Relaxed point defects in Ga5GeSb3Te (P1)

Each is one defect in a periodic cell, named by the atoms that it adds and removes. Nearby atoms may have rearranged, and its site needn't be the most stable one. Unless it was free, the lattice is the bulk crystal's, which may come from another functional.

Te in place of one Ga atom (Ga24Ge5Sb15Te6, charge +1), relaxed in r2SCAN+rVV10:
50
Lattice="-9.054 0.0218 6.7498 6.044 -6.7423 6.7577 6.0398 6.7616 6.7455" pbc="T T T"
Ge 1.407 0.685 1.916
Ga -0.016 1.321 3.782
Sb -1.604 -0.64 4.534
Ga 2.979 4.1 5.291
Ga -0.007 -2.547 5.399
Te 4.462 -4.687 6.02
Te 1.41 2.026 6
Ga -2.972 0.016 6.66
Ga -9.017 0.023 6.789
Ga 3.119 0.086 6.854
Sb 4.465 4.745 7.342
Sb -4.505 -1.958 7.397
Sb 1.48 -1.923 7.455
Ga 2.829 -4.091 8.145
Ga -0.187 2.706 8.13
Ga 5.846 2.701 8.27
Ge -1.474 0.648 8.425
Ge 4.524 0.737 8.72
Ga -6.289 -1.229 9.2
Ga 5.886 -1.186 9.328
Ga 2.832 5.538 9.257
Ga -0.14 -1.174 9.402
Sb -4.727 3.501 9.843
Sb -1.508 -3.352 10.01
Sb 4.504 -3.329 10.029
Sb 1.476 3.402 10.031
Sb 7.51 3.42 10.151
Ga 0.014 -5.453 10.524
Te -3.006 1.345 10.509
Ga 3.037 1.331 10.552
Ga 9.09 1.332 10.559
Sb -4.798 -0.734 11.331
Sb 1.412 -0.555 11.436
Sb 7.486 -0.618 11.358
Sb -1.543 6.107 11.423
Ga -3.018 -2.589 12.013
Ga 2.986 -2.569 12.036
Ga 0.067 4.162 12.11
Te 1.437 -4.688 12.718
Te 4.489 2.074 12.754
Te -1.238 2.222 13.316
Ga 6.14 0.048 13.54
Ga 0.176 0.037 13.685
Sb -1.582 -1.904 14.092
Sb 4.479 -1.943 14.104
Ga -0.312 -4.125 14.72
Ga 2.86 2.636 14.878
Ge 7.518 0.723 15.417
Ge 1.565 0.687 15.54
Ga 2.972 -1.192 16.135

Te in place of one Ga atom (Ga24Ge5Sb15Te6, charge +2, atomic moments summing to 0.6 μB), relaxed in r2SCAN+rVV10:
50
Lattice="-9.054 0.0218 6.7498 6.044 -6.7423 6.7577 6.0398 6.7616 6.7455" pbc="T T T"
Ga 0.038 0.01 0.049
Ge 1.404 0.694 1.925
Ga -0.017 1.321 3.791
Sb -1.605 -0.634 4.56
Ga 2.972 4.11 5.312
Ga -0.019 -2.564 5.367
Te 4.467 -4.686 6.031
Te 1.416 2.025 6.001
Ga -2.993 0.017 6.683
Ga 3.11 0.086 6.867
Sb -4.529 -1.98 7.401
Sb 1.48 -1.94 7.42
Sb 4.462 4.761 7.353
Ga 2.832 -4.091 8.148
Ga -0.184 2.714 8.116
Ga 5.833 2.705 8.251
Ge -1.467 0.646 8.458
Ge 4.531 0.718 8.727
Ga -6.28 -1.202 9.207
Ga 5.892 -1.197 9.345
Ga 2.83 5.551 9.273
Ga -0.131 -1.194 9.389
Sb -4.717 3.516 9.871
Sb -1.508 -3.353 10.013
Sb 4.503 -3.336 10.03
Sb 1.484 3.397 10.02
Sb 7.537 3.414 10.124
Ga 0.016 -5.448 10.52
Te -3.008 1.342 10.548
Ga 3.048 1.339 10.554
Ga 9.103 1.325 10.578
Sb -4.783 -0.745 11.362
Sb 1.428 -0.56 11.413
Sb 7.484 -0.612 11.366
Sb -1.573 6.138 11.412
Ga -2.997 -2.605 12.03
Ga 2.99 -2.578 12.033
Ga 0.052 4.2 12.063
Te 1.433 -4.691 12.717
Te 4.487 2.07 12.756
Te -1.285 2.201 13.21
Ga 6.14 0.051 13.545
Ga 0.18 0.015 13.661
Sb -1.575 -1.913 14.118
Sb 4.48 -1.942 14.092
Ga -0.292 -4.132 14.732
Ga 2.869 2.636 14.878
Ge 7.517 0.725 15.417
Ge 1.55 0.705 15.532
Ga 2.965 -1.18 16.106

Ga in place of one Te atom (Ga26Ge5Sb15Te4, charge -3), relaxed in r2SCAN+rVV10:
50
Lattice="-9.054 0.0218 6.7498 6.044 -6.7423 6.7577 6.0398 6.7616 6.7455" pbc="T T T"
Ge 1.485 0.663 1.93
Ga 0.031 1.294 3.792
Sb -1.607 -0.62 4.622
Ga 0 -2.613 5.29
Ga 3.037 4.161 5.269
Te 4.466 -4.703 6.016
Te 1.461 2.046 6.006
Ga -8.978 -0.001 6.797
Ga -2.918 0.017 6.849
Ga 3.152 0.008 6.82
Sb -4.614 -1.967 7.316
Sb 1.435 -1.949 7.398
Sb 4.488 4.731 7.388
Ga 5.991 2.555 7.878
Ga 2.824 -4.084 8.134
Ga -0.173 2.648 8.154
Ge -1.607 0.766 8.747
Ge 4.503 0.78 8.703
Ga -6.189 -1.237 9.331
Ga 5.864 -1.169 9.302
Ga 2.85 5.562 9.293
Ga -0.168 -1.119 9.365
Sb -1.55 -3.302 10.027
Sb 4.518 -3.349 10.033
Sb -4.519 3.358 10.014
Sb 7.457 3.371 9.965
Sb 1.456 3.45 10.073
Ga 2.977 1.311 10.523
Ga 9.075 1.34 10.519
Ga -0.026 -5.402 10.559
Ga -2.832 1.409 10.793
Sb -4.599 -0.555 11.337
Sb 7.46 -0.604 11.371
Sb -1.544 6.107 11.383
Sb 1.376 -0.581 11.461
Ga 2.993 -2.57 12.044
Ga -3.042 -2.54 12.079
Ga -0.202 3.908 12.138
Te 1.446 -4.689 12.77
Ga -1.607 2.047 12.771
Te 4.443 2.066 12.759
Ga -0.105 0.307 13.528
Ga 6.117 0.052 13.564
Sb 4.474 -1.958 14.144
Sb -1.525 -1.91 14.129
Ga -0.223 -4.067 14.912
Ga 2.779 2.681 14.907
Ge 1.452 0.687 15.397
Ge 7.499 0.744 15.456
Ga 2.852 -1.165 16.127

Te in place of one Sb atom (Ga50Ge10Sb29Te11, charge +1), relaxed in r2SCAN+rVV10:
100
Lattice="6.0425 -13.5087 0.013 -12.0711 -6.7277 6.7556 -3.0283 6.7253 -13.5082" pbc="T T T"
Ga -0.202 -4.132 -12.123
Ga -3.217 2.626 -12.132
Ge -1.545 -6.072 -11.552
Ge -4.553 0.682 -11.554
Ga -0.169 -7.978 -10.922
Ga -3.178 -1.223 -10.922
Sb -4.549 -3.379 -10.221
Sb 1.467 -3.385 -10.224
Sb -7.578 3.372 -10.233
Sb -1.544 3.366 -10.23
Ga -3.003 -5.459 -9.701
Ga -6.023 1.298 -9.712
Sb -4.62 -7.383 -8.874
Sb 1.412 -7.403 -8.865
Sb -7.633 -0.637 -8.885
Sb -1.602 -0.646 -8.869
Ga -3.04 -9.366 -8.212
Ga 3.002 -9.387 -8.192
Ga -6.059 -2.628 -8.206
Ga -0.024 -2.632 -8.196
Te -4.581 -11.475 -7.475
Te -7.61 -4.727 -7.479
Te -1.58 -4.731 -7.479
Te -4.593 2.016 -7.487
Ga -8.965 -13.497 -6.673
Ga -11.989 -6.743 -6.678
Ga -5.95 -6.736 -6.692
Ga 0.087 -6.738 -6.672
Ga -8.98 -0.008 -6.699
Ga -2.928 -0.001 -6.675
Sb -1.56 -8.756 -6.128
Sb -7.616 -8.716 -6.118
Sb -10.627 -2 -6.133
Sb -4.598 -1.992 -6.118
Ga -6.308 -10.892 -5.438
Ga -0.17 -10.862 -5.36
Ga -9.254 -4.116 -5.371
Ga -3.214 -4.114 -5.36
Ge -7.593 -12.839 -4.766
Ge 1.486 -6.068 -4.798
Ge -10.61 -6.048 -4.799
Ge -4.594 -6.041 -4.799
Ge -7.571 0.703 -4.845
Ge -1.54 0.687 -4.8
Ga -9.242 -7.956 -4.166
Ga 2.868 -7.966 -4.156
Ga -3.126 -7.88 -4.189
Ga -12.23 -1.222 -4.181
Ga -6.205 -1.204 -4.162
Ga -0.161 -1.214 -4.165
Te -4.569 -10.119 -3.465
Sb 1.503 -10.128 -3.466
Sb -7.584 -3.36 -3.477
Sb -1.536 -3.368 -3.468
Ga 0.026 -5.437 -2.952
Ga -2.944 -12.28 -2.922
Ga -9.061 -12.184 -2.935
Ga 3.05 -12.206 -2.932
Ga -12.067 -5.439 -2.943
Ga -6.026 -5.42 -2.931
Sb -4.633 -14.139 -2.102
Sb -1.577 -7.379 -2.104
Sb -7.652 -7.35 -2.129
Sb -4.617 -0.616 -2.123
Ga 0.005 -9.37 -1.451
Ga -3.036 -2.602 -1.454
Ga -6.108 -9.324 -1.369
Ga -9.064 -2.606 -1.441
Te -7.604 -11.475 -0.722
Te -1.562 -11.46 -0.718
Te 4.477 -11.472 -0.714
Te -10.622 -4.704 -0.734
Te -4.581 -4.706 -0.723
Te 1.454 -4.723 -0.729
Ga -5.944 -13.491 0.104
Ga 0.098 -13.495 0.082
Ga -8.976 -6.729 0.09
Ga -2.917 -6.715 0.077
Sb -7.598 -15.488 0.646
Sb -10.626 -8.727 0.637
Sb -4.553 -8.728 0.649
Sb 1.458 -8.733 0.637
Sb -1.563 -1.977 0.632
Sb -1.563 -15.477 0.653
Ga -3.204 -10.866 1.407
Ga -9.251 -10.842 1.396
Ga -12.263 -4.102 1.388
Ga -6.233 -4.092 1.382
Ge -4.557 -12.798 1.974
Ge -7.576 -6.034 1.954
Ga -3.178 -14.7 2.598
Ga -6.205 -7.942 2.584
Sb -4.544 -16.856 3.291
Sb -7.564 -10.105 3.282
Ga -6.021 -12.178 3.817
Ga -9.051 -5.43 3.801
Sb -7.624 -14.11 4.647
Sb -10.651 -7.363 4.637
Ga -6.05 -16.105 5.303
Ga -9.072 -9.349 5.293

Sb in place of one Ge atom (Ga50Ge9Sb31Te10, charge +1), relaxed in r2SCAN+rVV10:
100
Lattice="6.0425 -13.5087 0.013 -12.0711 -6.7277 6.7556 -3.0283 6.7253 -13.5082" pbc="T T T"
Ga -0.215 -4.137 -12.12
Ga -3.222 2.606 -12.135
Ge -4.57 0.671 -11.552
Ge -1.557 -6.073 -11.545
Ga -0.186 -7.976 -10.912
Ga -3.186 -1.227 -10.921
Sb -4.559 -3.379 -10.22
Sb 1.45 -3.351 -10.227
Sb -1.562 3.327 -10.211
Sb -7.579 3.366 -10.23
Ga -3.011 -5.455 -9.693
Ga -6.028 1.29 -9.703
Sb -4.617 -7.388 -8.866
Sb -7.639 -0.639 -8.874
Sb -1.615 -0.641 -8.868
Sb 1.387 -7.429 -8.843
Ga -3.026 -9.365 -8.2
Ga 2.998 -9.396 -8.173
Ga -6.054 -2.621 -8.199
Ga -0.039 -2.621 -8.189
Te -4.569 -11.482 -7.494
Te -7.606 -4.721 -7.486
Te -1.573 -4.734 -7.479
Te -4.599 2.016 -7.483
Ga -11.988 -6.746 -6.673
Ga -5.935 -6.72 -6.677
Ga 0.074 -6.75 -6.651
Ga -8.951 0.012 -6.674
Ga -2.936 0.003 -6.674
Sb -1.57 -8.752 -6.107
Sb -7.618 -8.697 -6.131
Sb -10.596 -2 -6.145
Sb -4.584 -1.994 -6.119
Ga -0.193 -10.871 -5.356
Ga -6.117 -10.714 -5.405
Ga -9.238 -4.126 -5.369
Ga -3.211 -4.115 -5.364
Sb -7.587 -12.803 -4.791
Ge -10.601 -6.053 -4.8
Ge -4.553 -6.055 -4.791
Ge 1.477 -6.067 -4.787
Ge -7.567 0.69 -4.798
Ge -1.542 0.689 -4.805
Ga 2.857 -7.968 -4.156
Ga -9.21 -7.94 -4.151
Ga -3.162 -7.945 -4.154
Ga -6.197 -1.219 -4.17
Ga -0.168 -1.221 -4.19
Ga -12.132 -1.345 -4.112
Sb 1.483 -10.123 -3.465
Sb -7.573 -3.371 -3.471
Sb -1.534 -3.371 -3.469
Sb -4.516 -10.104 -3.426
Ga 3.025 -12.206 -2.956
Ga -2.977 -12.202 -2.934
Ga -12.056 -5.46 -2.938
Ga -6.019 -5.444 -2.945
Ga 0.015 -5.446 -2.941
Ga -9.154 -12.14 -2.785
Sb -4.579 -14.128 -2.069
Sb -7.634 -7.363 -2.106
Sb -1.589 -7.373 -2.103
Sb -4.625 -0.621 -2.122
Ga -3.059 -2.621 -1.468
Ga -0.016 -9.368 -1.446
Ga -6.055 -9.344 -1.434
Ga -9.053 -2.624 -1.435
Te -7.593 -11.452 -0.689
Te -1.565 -11.468 -0.714
Te 4.454 -11.451 -0.739
Te -10.625 -4.711 -0.731
Te -4.591 -4.722 -0.728
Te 1.453 -4.726 -0.729
Ga -0.024 -0.036 -0.078
Ga -5.951 -13.498 0.103
Ga 0.094 -13.488 0.084
Ga -8.969 -6.727 0.083
Ga -2.929 -6.735 0.079
Sb -10.615 -8.728 0.628
Sb -4.578 -8.731 0.645
Sb 1.454 -8.734 0.635
Sb -1.602 -2.014 0.633
Sb -7.601 -15.489 0.656
Sb -1.552 -15.482 0.655
Ga -3.208 -10.855 1.398
Ga -9.257 -10.847 1.412
Ga -12.266 -4.103 1.382
Ga -6.228 -4.1 1.382
Ge -4.553 -12.796 1.965
Ge -7.57 -6.042 1.951
Ga -3.169 -14.694 2.597
Ga -6.196 -7.945 2.59
Sb -4.546 -16.848 3.278
Sb -7.562 -10.104 3.289
Ga -6.015 -12.184 3.814
Ga -9.038 -5.407 3.787
Sb -7.632 -14.108 4.643
Sb -10.629 -7.367 4.59
Ga -6.041 -16.09 5.292
Ga -9.07 -9.36 5.304

Ge in place of one Sb atom (Ga50Ge11Sb29Te10, charge -1), relaxed in r2SCAN+rVV10:
100
Lattice="6.0425 -13.5087 0.013 -12.0711 -6.7277 6.7556 -3.0283 6.7253 -13.5082" pbc="T T T"
Ga -0.194 -4.13 -12.115
Ga -3.218 2.623 -12.127
Ge -4.564 0.68 -11.559
Ge -1.544 -6.073 -11.549
Ga -0.16 -7.976 -10.917
Ga -3.184 -1.222 -10.921
Sb -4.562 -3.379 -10.223
Sb 1.491 -3.382 -10.223
Sb -7.581 3.378 -10.227
Sb -1.539 3.377 -10.23
Ga -3.014 -5.462 -9.701
Ga -6.031 1.294 -9.713
Sb -4.622 -7.394 -8.852
Sb 1.412 -7.395 -8.855
Sb -7.645 -0.638 -8.877
Sb -1.602 -0.643 -8.864
Ga -3.035 -9.385 -8.182
Ga 3.002 -9.384 -8.192
Ga -6.06 -2.623 -8.201
Ga -0.012 -2.631 -8.203
Te -4.601 -11.471 -7.453
Te -7.612 -4.731 -7.484
Te -1.575 -4.731 -7.48
Te -4.599 2.018 -7.488
Ga 0.074 -6.764 -6.657
Ga -11.982 -6.741 -6.668
Ga -8.967 0.032 -6.682
Ga -2.936 0.003 -6.672
Ga -8.937 -13.477 -6.649
Ga -5.952 -6.755 -6.65
Sb -7.576 -8.773 -6.092
Sb -1.595 -8.742 -6.082
Sb -10.624 -1.975 -6.124
Sb -4.594 -1.995 -6.113
Ga -0.214 -10.874 -5.36
Ga -9.255 -4.103 -5.369
Ga -3.228 -4.135 -5.355
Ga -6.116 -10.818 -5.203
Ge -7.542 -12.764 -4.786
Ge -10.592 -6.052 -4.793
Ge -4.539 -6.101 -4.777
Ge 1.487 -6.066 -4.797
Ge -7.619 0.711 -4.771
Ge -1.539 0.687 -4.797
Ga 2.866 -7.973 -4.159
Ga -9.196 -7.945 -4.164
Ga -12.241 -1.184 -4.165
Ga -6.222 -1.192 -4.172
Ga -0.154 -1.216 -4.166
Ga -3.291 -8.103 -4.112
Ge -4.541 -10.115 -3.47
Sb 1.477 -10.122 -3.461
Sb -7.574 -3.363 -3.467
Sb -1.534 -3.372 -3.47
Ga -3.114 -12.044 -3.001
Ga -6.036 -5.457 -2.96
Ga 0.005 -5.469 -2.953
Ga -12.066 -5.434 -2.951
Ga -9.031 -12.199 -2.937
Ga 3.032 -12.197 -2.939
Sb -4.598 -14.088 -2.124
Sb -7.604 -7.412 -2.107
Sb -1.625 -7.393 -2.136
Sb -4.623 -0.623 -2.12
Ga -5.939 -9.414 -1.598
Ga -9.082 -2.58 -1.461
Ga -0.035 -9.364 -1.439
Ga -3.036 -2.609 -1.45
Te -7.587 -11.451 -0.739
Te -1.587 -11.47 -0.749
Te 4.475 -11.475 -0.725
Te -10.62 -4.708 -0.738
Te -4.588 -4.718 -0.734
Te 1.451 -4.726 -0.737
Ga -5.942 -13.478 0.066
Ga 0.085 -13.465 0.079
Ga -8.944 -6.732 0.065
Ga -2.919 -6.747 0.074
Sb -7.588 -15.48 0.641
Sb -1.56 -15.473 0.638
Sb -10.61 -8.722 0.633
Sb -4.595 -8.735 0.586
Sb 1.458 -8.733 0.632
Sb -1.55 -1.967 0.626
Ga -9.233 -10.857 1.37
Ga -3.209 -10.837 1.373
Ga -12.261 -4.101 1.382
Ga -6.231 -4.093 1.38
Ge -4.552 -12.788 1.949
Ge -7.572 -6.04 1.955
Ga -3.173 -14.688 2.597
Ga -6.182 -7.946 2.56
Sb -4.543 -16.854 3.296
Sb -7.567 -10.097 3.278
Ga -6.016 -12.177 3.802
Ga -9.023 -5.418 3.815
Sb -10.644 -7.351 4.641
Sb -7.619 -14.114 4.65
Ga -6.028 -16.096 5.333
Ga -9.062 -9.343 5.303

Sb in place of one Te atom (Ga50Ge10Sb31Te9, charge -1), relaxed in r2SCAN+rVV10:
100
Lattice="6.0425 -13.5087 0.013 -12.0711 -6.7277 6.7556 -3.0283 6.7253 -13.5082" pbc="T T T"
Ga -0.223 -4.138 -12.116
Ga -3.225 2.609 -12.127
Ge -1.558 -6.097 -11.567
Ge -4.57 0.664 -11.562
Ga -0.162 -7.973 -10.911
Ga -3.189 -1.242 -10.926
Sb -4.578 -3.387 -10.23
Sb 1.475 -3.383 -10.231
Sb -7.577 3.37 -10.233
Sb -1.546 3.369 -10.235
Ga -3.004 -5.45 -9.71
Ga -6.026 1.287 -9.707
Sb -4.62 -7.388 -8.877
Sb 1.427 -7.401 -8.861
Sb -7.642 -0.645 -8.877
Sb -1.61 -0.641 -8.875
Ga -3.036 -9.375 -8.195
Ga 3.011 -9.386 -8.186
Ga -6.048 -2.624 -8.201
Ga -0.025 -2.629 -8.205
Te -4.593 -11.482 -7.474
Te -7.617 -4.722 -7.481
Te -1.575 -4.73 -7.472
Te -4.596 2.024 -7.485
Ga -8.974 -13.496 -6.667
Ga -11.992 -6.754 -6.661
Ga 0.091 -6.75 -6.668
Ga -5.946 -6.743 -6.676
Ga -8.959 0.015 -6.681
Ga -2.935 0.004 -6.677
Sb -1.564 -8.751 -6.106
Sb -7.609 -8.739 -6.12
Sb -10.626 -1.977 -6.122
Sb -4.594 -1.988 -6.109
Ga -6.23 -10.858 -5.353
Ga -9.25 -4.101 -5.358
Ga -3.223 -4.114 -5.359
Ga -0.194 -10.882 -5.339
Ge -7.58 -12.805 -4.794
Ge -4.56 -6.064 -4.791
Ge 1.485 -6.062 -4.793
Ge -10.599 -6.043 -4.796
Ge -7.613 0.703 -4.782
Ge -1.554 0.698 -4.797
Ga 2.861 -7.972 -4.163
Ga -9.22 -7.949 -4.166
Ga -12.238 -1.197 -4.163
Ga -6.202 -1.184 -4.158
Ga -0.169 -1.204 -4.173
Ga -3.178 -7.965 -4.146
Sb -4.54 -10.138 -3.466
Sb -1.53 -3.368 -3.473
Sb -7.575 -3.35 -3.459
Sb 1.474 -10.104 -3.448
Ga -9.042 -12.186 -2.942
Ga -2.947 -12.172 -2.856
Ga 3.015 -12.195 -2.94
Ga -12.067 -5.435 -2.946
Ga -6.026 -5.437 -2.945
Ga 0.014 -5.45 -2.947
Sb -4.603 -14.112 -2.121
Sb -7.633 -7.377 -2.117
Sb -1.569 -7.391 -2.114
Sb -4.625 -0.618 -2.1
Ga -3.046 -2.607 -1.463
Ga -6.031 -9.354 -1.447
Ga -0.07 -9.444 -1.412
Ga -9.078 -2.59 -1.433
Te -7.592 -11.46 -0.729
Sb -1.576 -11.475 -0.715
Te 4.468 -11.472 -0.721
Te -10.625 -4.712 -0.729
Te -4.584 -4.716 -0.724
Te 1.46 -4.72 -0.73
Ga -5.923 -13.484 0.082
Ga 0.034 -13.406 0.06
Ga -2.927 -6.754 0.065
Ga -8.964 -6.73 0.076
Sb -7.588 -15.472 0.645
Sb -1.543 -15.467 0.646
Sb -10.621 -8.725 0.634
Sb 1.446 -8.736 0.624
Sb -1.57 -1.989 0.627
Sb -4.578 -8.745 0.653
Ga -3.154 -10.872 1.314
Ga -9.242 -10.851 1.381
Ga -12.271 -4.095 1.385
Ga -6.243 -4.093 1.383
Ge -4.548 -12.761 1.958
Ge -7.579 -6.041 1.956
Ga -3.185 -14.684 2.576
Ga -6.196 -7.942 2.58
Sb -4.552 -16.846 3.29
Sb -7.566 -10.103 3.283
Ga -6.021 -12.189 3.806
Ga -9.046 -5.414 3.798
Sb -7.64 -14.104 4.648
Sb -10.653 -7.35 4.633
Ga -6.055 -16.092 5.307
Ga -9.067 -9.337 5.302

Ge in place of one Te atom (Ga50Ge11Sb30Te9, charge -2), relaxed in r2SCAN+rVV10:
100
Lattice="6.0425 -13.5087 0.013 -12.0711 -6.7277 6.7556 -3.0283 6.7253 -13.5082" pbc="T T T"
Ga -0.237 -4.135 -12.107
Ga -3.233 2.612 -12.124
Ge -4.566 0.652 -11.567
Ga -0.182 -7.965 -10.924
Ga -3.181 -1.259 -10.935
Sb -4.594 -3.402 -10.27
Sb 1.472 -3.383 -10.228
Sb -7.584 3.37 -10.232
Sb -1.544 3.378 -10.232
Ga -3.003 -5.444 -9.734
Ga -6.027 1.287 -9.718
Sb -4.616 -7.384 -8.877
Sb 1.41 -7.396 -8.865
Sb -7.641 -0.637 -8.864
Sb -1.613 -0.644 -8.874
Ga -3.035 -9.37 -8.193
Ga 3.002 -9.382 -8.189
Ga -6.038 -2.627 -8.225
Ga -0.026 -2.629 -8.203
Te -4.596 -11.481 -7.478
Te -7.611 -4.725 -7.485
Te -1.578 -4.736 -7.485
Te -4.603 2.022 -7.489
Ga -8.974 -13.486 -6.667
Ga -12.001 -6.767 -6.662
Ga 0.083 -6.753 -6.664
Ga -5.94 -6.743 -6.679
Ga -8.948 0.025 -6.657
Ga -2.936 0.005 -6.677
Sb -1.568 -8.753 -6.103
Sb -7.599 -8.739 -6.118
Sb -10.623 -1.975 -6.124
Sb -4.596 -1.991 -6.12
Ga -9.248 -4.102 -5.361
Ga -3.221 -4.117 -5.364
Ga -6.216 -10.853 -5.335
Ga -0.193 -10.888 -5.324
Ge -7.574 -12.802 -4.792
Ge -4.557 -6.068 -4.791
Ge 1.484 -6.068 -4.791
Ge -10.601 -6.048 -4.801
Ge -1.558 0.694 -4.792
Ge -7.631 0.717 -4.74
Ga 2.848 -7.989 -4.156
Ga -9.218 -7.95 -4.165
Ga -12.224 -1.187 -4.152
Ga -6.196 -1.167 -4.16
Ga -0.176 -1.213 -4.171
Ga -3.183 -7.969 -4.132
Sb -1.54 -3.376 -3.463
Sb -7.575 -3.342 -3.463
Sb -4.51 -10.164 -3.449
Sb 1.448 -10.101 -3.411
Ga 2.99 -12.196 -2.952
Ga -12.072 -5.438 -2.951
Ga -6.032 -5.432 -2.952
Ga -9.047 -12.188 -2.943
Ga -0.003 -5.474 -2.946
Ga -2.838 -12.13 -2.714
Sb -4.581 -14.087 -2.121
Sb -7.631 -7.377 -2.114
Sb -1.563 -7.428 -2.098
Sb -4.652 -0.6 -2.074
Ga -6.015 -9.348 -1.454
Ga -3.059 -2.588 -1.462
Ga -0.183 -9.588 -1.365
Ga -9.078 -2.58 -1.43
Te -7.596 -11.463 -0.735
Ge -1.577 -11.48 -0.725
Te 4.459 -11.473 -0.727
Te -10.629 -4.712 -0.735
Te -4.59 -4.715 -0.735
Te 1.451 -4.721 -0.734
Ga -0.07 -13.252 0.015
Ga -5.906 -13.488 0.087
Ga -2.934 -6.759 0.057
Ga -8.963 -6.729 0.077
Sb -7.592 -15.471 0.642
Sb -1.521 -15.436 0.626
Sb -4.55 -8.775 0.648
Sb 1.426 -8.751 0.586
Sb -10.621 -8.725 0.634
Sb -1.57 -1.979 0.625
Ga -3.044 -10.929 1.153
Ga -9.241 -10.856 1.378
Ga -12.275 -4.1 1.382
Ga -6.251 -4.076 1.37
Ge 1.446 -12.829 1.902
Ge -4.511 -12.733 1.939
Ge -7.566 -6.041 1.952
Ga -3.174 -14.679 2.559
Ga -6.174 -7.945 2.565
Sb -4.544 -16.841 3.282
Sb -7.562 -10.098 3.279
Ga -6.001 -12.189 3.783
Ga -9.044 -5.419 3.791
Sb -7.629 -14.106 4.644
Sb -10.655 -7.355 4.635
Ga -6.048 -16.1 5.309
Ga -9.064 -9.342 5.301
